Relaxed structures: amorphous SiO2/HfO2 with an oxide layer of 50% B and 50% Ta

Each slab has the added oxide between SiO2 below and HfO2 above. Learned potentials melted, quenched and relaxed it. DFT then relaxed only its middle, for up to 12 steps.

A slab (B4Hf24O112Si24Ta4), relaxed in r2SCAN:
168
Lattice="10.5 0 0 0 10.5 0 0 0 29" pbc="T T F"
O 7.487 4.775 5.077
O 4.785 4.361 5.186
O 6.222 2.207 5.349
O 2.153 3.563 5.546
O 9.976 4.324 5.51
O 9.567 6.902 5.542
Si 6.265 3.812 5.635
O 0.274 1.742 5.836
Si 8.825 5.439 5.84
O 1.538 8.068 5.762
O 9.984 9.557 5.931
O 6.051 10.086 5.909
O 8.296 1.01 6.003
Si 0.625 3.317 6.08
Si 3.409 4.463 6.069
O 2.889 5.972 6.091
O 4.306 8.141 6.166
Si 6.728 1.001 6.333
Si 10.488 8.053 6.28
Si 9.77 0.587 6.423
Si 2.859 7.511 6.531
Si 5.507 8.925 6.912
O 6.395 3.799 7.256
O 8.242 5.737 7.326
O 6.797 7.999 7.35
O 0.604 3.731 7.635
O 3.838 4.085 7.603
O 0.049 7.833 7.932
O 9.853 0.628 8.03
O 6.477 1.127 7.961
Si 7.15 6.618 8.143
O 2.609 7.785 8.114
O 4.895 9.647 8.231
Si 5.287 4.387 8.265
O 5.663 5.964 8.331
Si 1.296 8.255 8.941
Si 5.632 0.247 9.135
Si 0.881 3.584 9.196
O 1.16 9.842 9.331
Si 0.259 0.688 9.366
O 1.23 2 9.425
O 7.899 6.88 9.53
O 5.364 3.639 9.687
O 2.087 4.485 9.801
O 4.523 1.172 9.922
O 10.06 4.117 9.982
O 7.667 2.453 10.426
O 1.569 7.531 10.358
O 6.266 9.878 10.399
O 9.791 0.889 10.643
Si 6.543 3.539 10.81
O 4.256 8.176 10.827
O 6.879 5.042 11.123
Si 7.707 6.425 11.065
Si 2.289 4.734 11.409
Si 2.837 7.588 11.419
Si 8.774 1.821 11.492
Si 5.671 8.715 11.45
Ta 4.221 2.024 11.595
Si 9.921 4.545 11.569
O 9.103 5.944 11.722
O 3.192 6.015 11.712
O 6.837 7.603 11.699
O 2.953 3.332 11.905
O 5.771 2.882 12.084
O 9.33 3.175 12.223
O 0.878 4.853 12.158
O 8.083 0.853 12.544
O 2.364 8.447 12.661
O 4.202 0.838 12.927
O 5.35 9.13 12.965
B 1.406 9.105 13.455
B 7.841 0.415 13.819
O 1.611 10.382 13.796
O 0.322 8.348 13.882
Si 5.072 10.354 13.993
O 6.552 0.427 14.258
O 8.857 10.484 14.639
O 2.967 2.448 15.167
O 4.119 10.171 15.237
O 5.315 2.687 15.37
Hf 2.341 0.631 15.593
O 8.74 2.376 15.593
B 4.04 3.222 15.594
O 8.317 7.471 15.671
Ta 10.12 8.294 15.662
O 7.397 4.752 16.042
Si 8.924 0.72 16.151
O 3.923 4.416 16.227
O 0.988 9.533 16.272
O 0.366 6.85 16.432
Hf 6.875 2.896 16.55
O 0.092 3.86 16.553
B 9.713 2.831 16.718
O 10.359 1.345 16.788
O 7.405 0.762 16.857
O 9.196 9.675 17.014
Ta 7.688 6.278 17.053
O 2.7 0.73 17.539
Hf 0.753 5.282 17.794
O 8.807 2.965 17.879
O 5.954 6.227 17.882
O 2.54 6.335 17.902
O 5.648 3.412 18.085
O 5.631 8.948 18.129
Hf 4.067 4.944 18.184
O 9.121 5.723 18.165
O 2.251 3.865 18.296
O 8.004 7.957 18.292
Hf 0.508 10.142 18.335
Ta 7.44 9.884 18.446
O 2.238 9.049 18.614
Hf 4.046 10.176 18.729
O 6.007 0.697 18.969
O 8.787 0.496 19.217
O 0.703 1.219 19.501
O 0.612 6.312 19.651
Hf 2.399 7.394 19.696
Hf 5.9 7.459 19.732
Hf 5.593 2.432 19.846
Hf 9.269 2.393 19.763
Hf 2.177 2.548 19.772
O 4.158 6.361 19.799
Hf 9.19 7.156 19.848
O 10.47 8.863 19.851
O 3.764 1.232 19.956
O 0.367 3.613 20.236
O 4.002 3.754 20.168
O 7.451 3.19 20.259
O 7.431 6.36 20.323
O 4.049 8.87 20.283
O 7.263 9.107 20.275
O 2.174 2.49 21.897
O 5.676 2.487 21.895
O 9.171 2.489 21.894
O 2.178 7.74 21.901
O 5.671 7.739 21.895
O 9.173 7.738 21.897
O 2.174 5.018 22.091
O 5.674 5.016 22.089
O 9.174 5.017 22.092
O 2.173 10.268 22.093
O 5.671 10.267 22.094
O 9.173 10.265 22.091
Hf 0.423 3.905 22.379
Hf 3.923 3.904 22.378
Hf 7.423 3.904 22.378
Hf 0.423 9.155 22.382
Hf 3.922 9.153 22.383
Hf 7.421 9.154 22.379
Hf 2.173 1.241 23.481
Hf 5.673 1.241 23.482
Hf 9.172 1.242 23.479
Hf 2.175 6.489 23.483
Hf 5.674 6.49 23.479
Hf 9.174 6.49 23.482
O 0.422 0.096 23.906
O 3.921 0.094 23.908
O 7.423 0.095 23.904
O 0.42 2.537 23.853
O 3.924 2.536 23.853
O 7.423 2.538 23.855
O 0.424 5.345 23.906
O 3.925 5.343 23.904
O 7.424 5.345 23.903
O 0.422 7.786 23.857
O 3.926 7.785 23.859
O 7.42 7.787 23.854

A slab (B4Hf24O112Si24Ta4), relaxed in r2SCAN:
168
Lattice="10.5 0 0 0 10.5 0 0 0 29" pbc="T T F"
O 8.751 1.072 5.1
O 0.899 1.515 5.216
O 9.747 3.645 5.307
O 7.981 8.925 5.377
O 6.188 0.344 5.577
O 3.649 1.097 5.631
O 9.071 6.394 5.584
Si 9.928 2.061 5.687
Si 7.746 10.481 5.817
O 7.373 4.471 5.956
Si 8.949 4.845 6.089
Si 2.13 1.106 6.215
Si 8.864 7.868 6.259
O 10.311 8.581 6.338
Si 5.07 1.144 6.43
O 5.533 2.681 6.596
O 1.906 10.106 6.792
Si 6.373 3.944 7.106
O 9.815 1.931 7.316
O 2.064 2.247 7.348
O 8.029 0.079 7.423
O 5.334 5.141 7.447
Si 0.784 9.171 7.475
O 9.45 4.824 7.646
O 8.181 7.773 7.744
O 4.922 0.519 7.93
O 1.421 7.861 8.16
Si 9.256 0.728 8.255
O 7.304 3.575 8.4
O 10.433 10.126 8.487
O 3.167 4.187 8.597
Si 4.35 5.271 8.716
Si 2.384 2.801 8.812
O 3.718 6.763 8.795
Si 8.468 4.598 8.94
Si 7.607 7.525 9.222
O 7.727 5.94 9.448
Si 2.506 7.573 9.407
Si 4.737 1.054 9.467
O 3.235 1.631 9.563
O 1.041 3.019 9.645
O 6.098 7.994 9.612
O 8.697 1.155 9.69
O 8.617 8.367 10.131
O 5.622 2.223 10.191
O 9.26 4.069 10.218
O 5.055 5.112 10.157
O 3.473 8.622 10.265
O 5.242 10.359 10.405
O 1.737 6.743 10.581
Si 5.071 8.782 10.615
Si 0.075 3.404 10.871
O 0.767 9.095 10.879
Si 9.676 8.816 11.224
Si 8.855 1.127 11.306
O 10.092 2.077 11.666
Si 4.716 4.677 11.655
Si 6.043 2.216 11.768
O 3.329 3.852 11.792
Si 1.169 7.731 11.752
O 0.797 4.349 11.946
O 9.061 10.14 11.872
O 7.507 1.639 12.008
O 10.057 7.503 12.145
O 6.03 3.801 12.154
O 5.58 8.552 12.177
O 5.038 1.475 12.83
O 4.786 5.791 12.813
Si 2.079 3.925 12.883
O 2.041 7.813 13.067
O 1.757 2.531 13.609
Ta 6.322 8.524 13.948
B 4.492 1.966 14.003
O 2.336 5.092 13.954
O 7.988 9.32 14.246
O 4.547 3.302 14.291
O 10.381 0.251 14.398
Ta 5.533 4.93 14.417
O 6.497 6.789 14.423
Hf 1.505 6.703 14.658
O 4.011 1.112 14.958
O 7.066 4.046 14.967
O 10.233 5.869 15.037
O 10.216 8.17 14.956
Si 9.447 9.636 15.025
Hf 0.738 1.934 15.231
O 5.276 9.314 15.251
B 9.627 6.974 15.501
O 9.452 2.747 15.618
O 4.639 5.432 15.969
O 6.399 1.674 16.251
Ta 5.068 0.43 16.447
O 1.622 3.206 16.438
O 2.217 7.22 16.368
Ta 7.845 3.017 16.467
O 8.742 7.114 16.483
O 9.091 10.038 16.55
O 1.01 0.811 17.083
B 4.093 5.122 17.177
O 3.789 1.012 17.739
O 3.781 3.939 17.718
O 7.699 4.373 17.662
O 5.916 9.836 17.833
O 8.353 1.807 18.07
Hf 2.097 2.385 18.119
O 3.986 6.215 18.074
Hf 10.024 0.07 18.194
O 0.281 6.011 18.264
Hf 1.92 7.393 18.314
Hf 9.114 7.386 18.404
O 0.39 8.709 18.401
O 7.109 6.834 18.455
O 0.035 2.629 18.83
Hf 5.398 7.833 18.751
O 3.438 8.732 18.76
O 8.499 9.238 19.023
B 9.138 2.376 19.238
O 2.071 3.831 19.646
Hf 7.171 5.023 19.619
Hf 3.901 0.003 19.678
Hf 7.121 0.028 19.693
O 5.579 3.921 19.726
Hf 0.178 4.645 19.747
Hf 3.846 4.875 19.752
O 2.266 1.06 19.938
O 8.777 3.63 19.87
O 5.513 1.186 20.093
O 9.021 1.157 20.088
O 9.052 6.212 20.11
O 2.178 6.391 20.101
O 5.39 6.4 20.195
O 5.701 9.1 20.193
O 0.305 5.182 21.788
O 3.797 5.174 21.785
O 7.299 5.175 21.783
O 0.298 10.431 21.783
O 3.799 10.426 21.781
O 7.303 10.425 21.781
O 0.301 2.459 21.974
O 3.8 2.452 21.978
O 7.302 2.452 21.977
O 0.302 7.707 21.977
O 3.8 7.701 21.98
O 7.302 7.702 21.978
Hf 2.048 1.341 22.263
Hf 5.55 1.339 22.265
Hf 9.052 1.339 22.267
Hf 2.05 6.589 22.272
Hf 5.55 6.588 22.268
Hf 9.053 6.59 22.267
Hf 0.301 3.925 23.369
Hf 3.8 3.923 23.368
Hf 7.301 3.923 23.366
Hf 0.302 9.177 23.367
Hf 3.801 9.175 23.365
Hf 7.303 9.174 23.366
O 2.051 5.218 23.748
O 5.549 5.216 23.741
O 9.048 5.217 23.738
O 2.049 10.469 23.736
O 5.55 10.467 23.738
O 9.049 10.468 23.741
O 2.049 2.775 23.792
O 5.551 2.775 23.791
O 9.053 2.776 23.794
O 2.051 8.029 23.795
O 5.551 8.026 23.792
O 9.052 8.026 23.794

A slab (B4Hf24O112Si24Ta4), relaxed in r2SCAN:
168
Lattice="10.5 0 0 0 10.5 0 0 0 30" pbc="T T F"
O 8.5 3.417 5.25
O 6.526 1.433 5.769
Si 7.221 2.867 6.17
O 3.839 0.305 6.338
O 5.876 3.805 6.383
Si 9.366 3.855 6.64
Si 5.399 0.698 6.735
O 9.153 5.465 6.792
O 0.466 3.497 6.86
O 6.089 9.77 7.003
O 1.533 9.385 7.189
Si 2.679 0.043 7.486
O 8.234 2.994 7.522
O 3.312 3.668 7.483
O 7.688 7.738 7.58
O 1.906 1.447 7.718
Si 4.943 3.433 7.693
Si 1.785 3.06 7.785
O 5.182 1.82 7.925
Si 8.811 6.591 7.913
O 10.291 7.312 8.105
Si 6.584 8.789 8.17
Si 1.046 8.331 8.368
O 2.461 7.602 8.812
O 5.242 8.067 8.793
O 3.459 9.999 8.832
O 5.672 4.279 8.873
O 8.081 5.749 9.11
O 7.314 9.8 9.219
O 1.367 3.552 9.281
Si 3.756 8.474 9.364
O 0.505 9.265 9.582
Si 6.854 4.974 9.828
O 3.276 2.811 10.782
Si 1.882 3.655 10.806
O 5.973 5.979 10.767
Si 7.587 9.751 10.786
O 3.769 8.357 10.941
O 7.73 4.138 10.975
O 8.729 8.617 10.98
Si 10.35 8.688 10.985
O 2.065 5.22 11.286
O 0.299 7.153 11.303
O 8.097 0.67 11.366
O 6.173 9.42 11.505
O 0.968 2.921 11.955
O 4.912 1.224 12.139
Si 4.147 2.641 12.144
O 0.292 9.694 12.149
O 4.974 4.018 12.181
Si 5.5 5.534 12.248
Si 1.376 6.375 12.235
Si 3.795 8.029 12.51
Si 7.831 4.097 12.599
Si 5.502 10.313 12.711
O 2.304 7.562 12.85
Si 7.931 1.106 12.938
O 4.668 6.718 12.895
O 7.368 2.605 12.976
O 6.801 5.272 13.205
O 4.346 9.336 13.296
Si 1.56 2.456 13.431
O 3.154 2.754 13.412
O 6.812 0.145 13.608
O 9.364 0.939 13.617
O 0.823 5.671 13.559
Si 0.137 10.45 13.558
O 1.433 0.882 13.707
O 8.881 4.468 13.783
O 0.868 3.279 14.618
O 10.438 9.403 14.747
Si 1.084 4.851 14.933
Ta 7.662 4.676 15.361
O 5.756 4.313 15.511
O 2.63 5.029 15.456
O 5.271 0.803 15.604
B 0.526 8.6 15.662
O 8.198 2.811 15.75
O 7.773 6.46 15.932
O 10.448 5.324 15.995
O 1.829 8.579 15.956
O 10.101 7.744 16.301
O 3.279 2.571 16.486
Ta 4.129 4.281 16.48
O 7.303 9.436 16.665
B 0.066 6.444 16.907
O 4.601 8.839 16.89
B 8.388 2.959 17.086
Ta 5.53 10.481 17.098
O 4.298 6.093 17.245
B 2.84 1.592 17.336
Ta 8.134 7.921 17.272
O 7.98 4.269 17.423
Hf 3.019 7.783 17.359
O 1.365 6.501 17.486
O 1.541 1.406 17.707
O 8.996 2.067 17.924
O 3.759 0.751 17.971
O 9.65 6.335 18.047
O 6.398 1.483 18.222
O 4.781 3.862 18.266
O 6.91 6.936 18.485
O 9.047 8.82 18.689
O 1.898 3.806 18.834
Hf 0.307 2.252 19.03
O 2.754 8.93 18.979
Hf 8.015 0.469 19.232
Hf 5.017 5.736 19.237
O 6.455 9.604 19.192
Hf 8.37 5.417 19.306
Hf 0.992 5.58 19.341
O 3.028 6.31 19.431
O 9.898 4.164 19.569
O 10.048 0.444 19.655
Hf 5.94 2.712 19.838
O 6.713 4.599 19.877
Hf 2.992 0.307 19.967
O 4.242 1.868 20.424
O 0.863 7.341 20.391
O 1.65 1.784 20.503
O 7.535 1.835 20.511
Hf 10.108 8.945 20.535
O 5.011 7.256 20.605
Hf 6.781 8.243 20.587
Hf 2.826 3.443 20.66
O 8.379 6.956 20.652
Hf 2.946 7.935 20.758
O 4.533 4.496 20.909
O 4.24 9.709 21.032
O 1.462 9.698 21.07
O 8.222 9.701 21.082
O 1.433 4.792 21.172
O 2.943 3.33 22.74
O 6.439 3.334 22.743
O 9.945 3.338 22.738
O 2.944 8.582 22.731
O 6.444 8.586 22.735
O 9.944 8.588 22.739
O 2.946 0.609 22.934
O 6.446 0.613 22.928
O 9.945 0.614 22.926
O 2.944 5.856 22.927
O 6.445 5.861 22.93
O 9.943 5.865 22.937
Hf 1.191 4.746 23.222
Hf 4.694 4.741 23.221
Hf 8.195 4.748 23.224
Hf 1.194 9.996 23.218
Hf 4.696 9.995 23.218
Hf 8.195 9.997 23.218
Hf 2.945 2.079 24.324
Hf 6.445 2.079 24.324
Hf 9.946 2.081 24.32
Hf 2.945 7.329 24.315
Hf 6.445 7.332 24.319
Hf 9.945 7.335 24.324
O 1.193 0.931 24.746
O 4.697 0.932 24.745
O 8.196 0.931 24.746
O 1.191 3.373 24.696
O 4.69 3.374 24.7
O 8.197 3.373 24.694
O 1.197 6.184 24.748
O 4.694 6.183 24.741
O 1.197 8.625 24.69
O 4.694 8.624 24.689
O 8.194 8.626 24.692
O 8.192 6.185 24.753

A slab (B4Hf24O112Si24Ta4), relaxed in r2SCAN:
168
Lattice="10.5 0 0 0 10.5 0 0 0 29" pbc="T T F"
O 1.021 2.878 5.184
O 8.848 3.365 5.164
O 9.662 0.844 5.315
O 3.728 3.622 5.35
O 8.934 8.699 5.311
O 1.872 5.429 5.371
O 8.555 5.945 5.394
O 6.349 4.383 5.646
O 5.6 1.878 5.652
Si 10.038 2.383 5.704
Si 2.183 3.877 5.779
Si 7.954 4.515 5.91
O 3.03 7.819 5.998
Si 8.817 10.15 6.046
Si 5.149 3.364 6.098
Si 9.135 7.288 6.113
O 4.617 9.996 6.167
O 7.244 10.468 6.163
Si 1.817 6.752 6.326
O 0.26 7.228 6.291
Si 5.798 0.552 6.543
Si 4.233 8.568 6.833
O 5.679 7.827 7.028
O 10.024 2.492 7.332
O 2.139 3.711 7.4
O 8.171 4.303 7.526
O 8.223 7.359 7.472
O 9.385 9.998 7.547
O 4.959 3.397 7.726
O 2.187 6.271 7.838
O 5.723 0.973 8.125
Si 6.803 7.678 8.197
Si 9.48 3.697 8.274
O 3.749 8.803 8.347
O 1.15 9.013 8.345
O 0.044 4.913 8.376
Si 1.66 4.864 8.433
Si 10.202 9.527 8.829
Si 5.298 2.336 8.921
O 6.317 6.464 9.167
Si 2.453 8.818 9.273
O 7.057 8.932 9.253
O 9.497 8.341 9.724
O 10.351 0.285 9.836
O 6.51 2.933 9.834
O 9.304 3.149 9.768
O 2.176 4.593 9.914
O 4.085 2.086 9.993
O 2.285 7.515 10.21
O 2.61 10.058 10.287
Si 8.103 8.675 10.522
Si 6.098 6.551 10.774
O 4.664 7.169 11.157
Si 10.023 0.231 11.425
Si 9.516 3.198 11.37
Si 6.534 3.518 11.358
O 6.133 5.08 11.402
O 7.34 7.486 11.355
Si 1.863 4.503 11.5
O 8.604 9.871 11.537
Si 3.915 2.193 11.629
Si 3.106 7.244 11.587
O 0.265 4.2 11.746
O 9.862 1.736 11.95
Si 2.431 10.047 11.896
O 2.775 3.28 12.023
O 8.037 3.509 11.973
O 5.395 2.66 12.166
O 2.39 5.897 12.183
O 0.829 10.158 12.224
O 3.376 0.809 12.329
O 2.925 8.602 12.493
O 4.836 6.349 13.808
O 8.451 6.354 14.231
Ta 6.66 6.52 14.703
O 6.057 8.43 14.749
B 3.961 6.285 14.814
O 4.123 2.491 15.053
O 6.242 4.767 15.275
O 3.299 10.298 15.273
O 3.507 5.137 15.441
O 1.401 2.801 15.574
O 3.602 7.443 15.565
O 8.081 0.592 15.688
O 9.822 8.365 15.798
Ta 4.791 9.227 15.845
Ta 2.846 1.539 15.941
O 5.754 0.362 16.032
B 6.875 1.128 16.011
O 9.157 4.136 16.047
Hf 9.221 6.55 16.105
O 0.744 0.28 16.248
O 0.754 5.854 16.169
O 6.739 2.458 16.401
Hf 4.98 3.821 16.407
O 7.252 6.785 16.446
Ta 0.452 3.958 16.676
Hf 9.307 9.972 16.743
Hf 2.626 6.296 17.083
B 1.162 0.16 17.525
O 3.611 2.497 17.457
O 4.966 8.811 17.626
Hf 8.122 3.303 17.697
O 2.451 0.483 17.812
O 4.293 5.301 17.837
O 10.19 2.766 17.977
O 1.822 4.506 18.002
O 8.388 8.716 17.993
O 9.248 5.441 18.122
O 8.182 1.265 18.324
O 2.705 7.778 18.301
O 6.48 4.126 18.444
O 0.196 10.399 18.468
O 5.364 1.615 19.118
Hf 3.463 1.534 19.346
B 9.665 5.995 19.32
Hf 4.252 8.333 19.473
Hf 5.184 5.133 19.637
O 5.983 6.994 19.589
Hf 10.042 1.459 19.683
O 0.467 5.983 19.677
Hf 7.637 8.302 19.686
O 6.184 9.657 19.9
Hf 6.965 0.981 19.964
O 1.279 2.55 19.974
Hf 1.733 4.518 20.038
O 8.573 2.738 20.241
O 3.665 3.457 20.184
O 8.742 6.595 20.171
O 3.517 10.113 20.192
O 3.524 6.289 20.27
O 8.717 10.194 20.307
O 5.004 1.275 21.896
O 10.251 1.272 21.877
O 5.002 4.773 21.896
O 10.252 4.767 21.881
O 5.005 8.269 21.895
O 10.252 8.273 21.879
O 2.476 1.271 22.084
O 7.723 1.268 22.08
O 2.478 4.767 22.086
O 7.722 4.769 22.074
O 2.478 8.272 22.085
O 7.723 8.268 22.071
Hf 3.594 3.019 22.382
Hf 8.84 3.019 22.359
Hf 3.595 6.52 22.379
Hf 8.842 6.519 22.359
Hf 3.592 10.022 22.378
Hf 8.84 10.018 22.358
Hf 0.999 1.268 23.467
Hf 6.259 1.267 23.478
Hf 1.004 4.766 23.469
Hf 6.259 4.768 23.475
Hf 1.003 8.27 23.466
Hf 6.261 8.266 23.474
O 10.209 3.018 23.834
O 10.21 6.52 23.833
O 10.207 10.024 23.832
O 2.151 3.016 23.903
O 4.965 3.023 23.855
O 7.407 3.02 23.892
O 2.15 6.519 23.895
O 4.963 6.52 23.855
O 7.408 6.519 23.89
O 2.149 10.019 23.899
O 4.963 10.022 23.85
O 7.407 10.013 23.892

A slab (B4Hf24O112Si24Ta4), relaxed in r2SCAN:
168
Lattice="10.5 0 0 0 10.5 0 0 0 29" pbc="T T F"
O 0.058 4.29 5.029
O 0.013 8.662 5.021
O 9.067 2.102 5.138
O 8.322 10.027 5.1
O 1.52 6.485 5.272
O 8.272 7.332 5.295
O 6.614 1.457 5.419
O 2.605 4.09 5.394
O 2.578 8.879 5.361
O 8.034 4.657 5.491
Si 9.26 3.594 5.698
Si 1.286 8.006 5.749
Si 9.034 8.709 5.67
Si 8.101 0.973 5.774
Si 1.323 4.971 5.769
O 4.821 10.1 5.784
O 4.25 2.17 5.878
O 4.728 7.453 5.915
O 4.949 4.838 6.217
Si 3.943 8.838 6.211
Si 5.319 1.043 6.274
Si 3.852 3.66 6.306
Si 8.076 6.075 6.298
Si 5.199 6.271 6.921
O 6.773 6.34 7.182
O 9.481 3.463 7.315
O 9.126 8.83 7.295
O 8.233 0.871 7.396
O 1.112 4.947 7.397
O 9.29 6.03 7.38
O 1.049 8.034 7.362
O 3.565 8.89 7.79
O 5.707 0.946 7.864
O 3.523 3.583 7.867
Si 10.117 4.784 8.019
Si 10.39 8.672 8.298
O 4.507 6.543 8.368
Si 7.152 0.854 8.616
O 1.491 1.993 8.643
O 0.343 10.117 8.869
Si 4.248 7.998 8.957
Si 2.549 3.188 9.124
O 7.478 2.315 9.33
O 5.741 8.486 9.28
O 9.604 4.318 9.514
O 10.265 7.694 9.538
Si 0.687 0.986 9.629
O 7.461 10.209 9.723
O 1.763 4.394 10.022
O 9.854 1.704 10.127
Si 8.796 2.94 10.086
O 3.539 2.434 10.174
O 3.335 7.808 10.251
Si 6.849 8.845 10.381
O 7.988 7.722 10.697
O 1.65 0.744 10.938
Si 9.594 7.533 10.989
Si 3.115 1.365 11.305
O 4.169 0.162 11.446
Si 1.098 5.146 11.37
O 10.231 6.094 11.42
O 8.395 3.284 11.585
Si 3.486 7.107 11.71
O 6.079 9.06 11.772
O 2.203 6.182 11.959
O 4.801 6.192 11.982
O 9.966 8.753 12.031
O 0.862 3.995 12.485
Si 4.72 9.562 12.488
O 3.146 2.12 12.71
O 3.604 8.39 12.705
O 7.316 5.031 13.184
O 9.37 1.318 13.385
Hf 8.334 3.158 13.545
Ta 9.503 9.986 13.459
Ta 5.745 5.759 13.624
B 0.834 3.78 13.852
O 7.798 9.545 13.859
O 4.511 4.148 13.98
O 5.105 10.065 13.976
O 6.575 2.389 14.139
Si 3.442 2.91 14.055
O 6.096 7.5 14.111
O 1.974 3.432 14.525
O 10.139 3.863 14.522
O 10.273 9.508 15.046
Ta 6.346 9.2 15.139
O 4.108 1.928 15.18
O 7.938 3.774 15.591
O 5.962 5.353 15.643
Ta 5.939 3.347 15.666
O 0.036 6.749 16.156
O 7.712 8.014 16.201
O 6.874 0.018 16.37
O 5.073 8.259 16.409
O 3.031 9.51 16.411
B 1.195 6.116 16.504
O 1.111 4.728 16.634
Hf 9.529 4.279 16.7
Hf 9.647 8.484 16.739
O 4.104 3.666 16.828
O 1.585 0.806 16.863
O 2.397 6.584 16.919
B 1.82 9.968 16.96
Hf 3.338 1.751 17.12
B 3.924 8.698 17.07
O 6.389 2.5 17.229
Hf 6.547 6.664 17.277
O 9.313 2.428 17.634
O 8.311 5.649 17.561
O 0.973 9.126 17.604
Hf 7.716 1.075 17.856
Hf 2.927 4.836 17.874
O 4.826 5.802 18.031
O 9.188 10.196 18.056
O 4.426 0.666 18.259
O 2.168 2.908 18.432
O 3.865 8.534 18.42
O 9.489 7.771 18.647
O 10.386 4.398 18.819
O 6.284 7.753 19.003
Hf 0.259 2.379 19.144
Hf 9.413 6 19.535
O 6.868 0.686 19.596
Hf 0.006 9.397 19.593
Hf 5.117 9.909 19.612
Hf 4.524 6.91 19.684
O 1.097 0.606 19.812
O 7.766 4.968 19.949
O 3.007 5.354 19.913
O 1.235 7.968 20.071
O 9.136 2.133 20.773
O 4.129 8.482 20.842
O 4.162 0.465 21.033
O 1.061 2.766 21.065
O 0.462 5.711 21.127
O 8.955 7.05 21.27
O 9.127 9.881 21.326
O 5.538 6.264 21.386
O 6.443 9.638 21.467
Hf 2.046 4.433 21.632
Hf 7.472 0.984 21.735
Hf 2.331 1.088 21.667
Hf 7.03 4.746 21.653
O 6.335 2.824 21.808
Hf 1.938 7.695 21.889
O 1.48 9.664 22.004
O 3.358 2.984 22.159
Hf 7.609 8.167 22.415
Hf 10.029 2.669 22.578
O 2.974 5.89 22.638
O 8.663 4.164 22.699
Hf 9.818 5.977 22.795
Hf 4.817 9.804 22.87
Hf 10.202 9.947 23.036
O 7.54 6.24 23.101
O 3.521 8.217 23.096
O 8.852 1.125 23.243
O 0.85 1.219 23.188
Hf 4.944 2.574 23.241
O 0.626 4.357 23.22
Hf 4.828 6.477 23.201
O 0.401 7.637 23.281
O 3.623 0.866 23.4
O 6.136 0.885 23.361
O 5.906 8.19 23.634
O 5.275 4.524 23.715
O 8.668 8.925 23.808
